Relaxed surfaces of Ga2GeSe (P-4m2)

Miller indices refer to the conventional cell with roughly a = 4.0 Å, c = 5.7 Å. A slab's termination, or an adsorbate's site, needn't be the most stable one. Unless it was free, the lattice is the bulk crystal's, which may come from another functional.

A (112) slab (14 Ga, 7 Ge and 7 Se atoms), relaxed in r2SCAN+rVV10:
28
Lattice="5.8115 0 0 0 8.0426 0 0 0 26.203" pbc="T T F"
Ge 3.121 5.835 6.552
Se 2.886 1.801 7.093
Ga 1.742 4.039 7.511
Ga 1.841 7.659 7.499
Ga 4.23 5.735 8.788
Ge 5.72 3.845 9.055
Se 5.716 7.817 9.094
Ga 4.288 1.908 9.167
Ga 1.359 3.659 10.989
Se 2.835 5.751 11.045
Ge 2.836 1.744 11.095
Ga 1.391 7.857 11.224
Ga 4.26 1.558 13.026
Se 5.725 3.665 13.101
Ge 5.717 7.687 13.101
Ga 4.26 5.772 13.177
Ga 1.391 7.516 14.979
Ge 2.836 5.586 15.108
Se 2.835 1.58 15.158
Ga 1.359 3.671 15.214
Ga 4.288 5.422 17.036
Ge 5.72 3.485 17.148
Se 5.716 7.556 17.109
Ga 4.23 1.595 17.415
Ga 1.742 3.291 18.692
Ga 1.841 7.714 18.704
Se 2.886 5.529 19.11
Ge 3.121 1.495 19.651

A (113) slab (28 Ga, 14 Ge and 14 Se atoms), relaxed in r2SCAN+rVV10 with the first 22 atoms held:
56
Lattice="10.7399 0 0 -3.1447 11.1896 0 0 0 24.8775" pbc="T T F"
Ga 6.684 0.369 10.609
Ga 5.112 5.964 10.609
Ge 7.328 5.078 10.876
Ge 5.756 10.673 10.876
Ga 10.331 1.394 11.144
Ga 8.759 6.989 11.144
Se 1.959 0.55 11.657
Se 0.386 6.145 11.657
Ga 3.54 2.504 12.171
Ga 1.967 8.099 12.171
Ge 5.756 1.618 12.439
Ge 4.184 7.212 12.439
Ga 7.186 3.529 12.706
Ga 5.614 9.124 12.706
Se 9.554 2.685 13.22
Se 7.981 8.28 13.22
Ga 0.395 4.639 13.734
Ga -1.177 10.233 13.734
Ge 2.611 3.752 14.001
Ge 1.039 9.347 14.001
Ga 5.614 0.069 14.269
Ga 4.042 5.663 14.269
Se 6.501 10.786 6.915
Ge 2.932 0.499 7.26
Ge 1.472 6.114 7.267
Ga 0.58 1.074 7.729
Ga -0.415 7.354 8.038
Se 6.544 1.758 8.491
Ga 4.112 2.173 8.532
Se 5.053 7.402 8.492
Ga 2.679 7.804 8.532
Ga 6.5 9.469 8.903
Ge -0.262 2.865 9.177
Ga 8.14 3.426 9.335
Ge -1.972 8.589 9.336
Ga -0.449 10.516 9.432
Ga 1.078 4.893 9.457
Se 3.452 4.032 10.101
Se 1.931 9.616 10.08
Se 6.452 4.87 14.758
Se 4.865 10.447 14.817
Ga 9.584 1.222 15.422
Ga 8.021 6.881 15.441
Ga 2.737 1.92 15.536
Ge -0.422 6.012 15.541
Ge 1.053 0.207 15.704
Ga 1.077 7.928 15.976
Ga 6.77 2.947 16.297
Se 4.967 1.317 16.401
Se 3.386 6.927 16.381
Ga 5.254 8.496 16.397
Ga -1.117 4.145 16.829
Ga -1.847 9.429 17.15
Ge 8.636 2.113 17.606
Ge 7.186 7.711 17.615
Se 0.368 9.085 17.943

A (001) slab (12 Ga, 6 Ge and 6 Se atoms), relaxed in r2SCAN+rVV10:
24
Lattice="5.8115 0 0 0 5.8115 0 0 0 30.619" pbc="T T F"
Se 2.906 0 6.852
Ga 4.061 1.155 8.553
Ga 1.75 4.656 8.553
Ge 0 0 9.721
Ge 2.906 2.906 9.721
Ga 1.411 1.495 10.983
Ga 4.4 4.317 10.983
Se 2.906 0 12.506
Se 0 2.906 12.552
Ga 4.333 1.427 14.063
Ga 1.479 4.385 14.063
Ge 0 0 15.309
Ge 2.906 2.906 15.309
Ga 1.427 1.479 16.556
Ga 4.385 4.333 16.556
Se 2.906 0 18.067
Se 0 2.906 18.113
Ga 4.317 1.411 19.636
Ga 1.495 4.4 19.636
Ge 0 0 20.898
Ge 2.906 2.906 20.898
Ga 1.155 1.75 22.066
Ga 4.656 4.061 22.066
Se 0 2.906 23.767

A (101) slab (10 Ga, 5 Ge and 5 Se atoms), relaxed in r2SCAN+rVV10 with the first 7 atoms held:
20
Lattice="4.1094 0 0 0 6.9135 0 0 0 28.0715" pbc="T T F"
Ga 0 2.249 11.188
Ge 0 2.028 13.579
Se 2.055 5.485 13.579
Ga 2.055 3.029 14.319
Ga 0 6.72 14.492
Se 2.055 3.042 16.884
Ge 0 6.499 16.884
Se 2.055 2.25 6.904
Ga 0 3.43 7.627
Ge 0 5.79 7.806
Ga 2.055 0.096 8.105
Ge 0 4.507 10.148
Se 2.055 0.876 10.469
Ga 2.055 5.347 11.12
Ga 2.055 0.626 17.598
Ga 0 4.277 17.887
Se 2.055 0.832 20.057
Ge 0 4.054 20.342
Ga 2.055 5.315 20.389
Ga 0 1.738 21.571
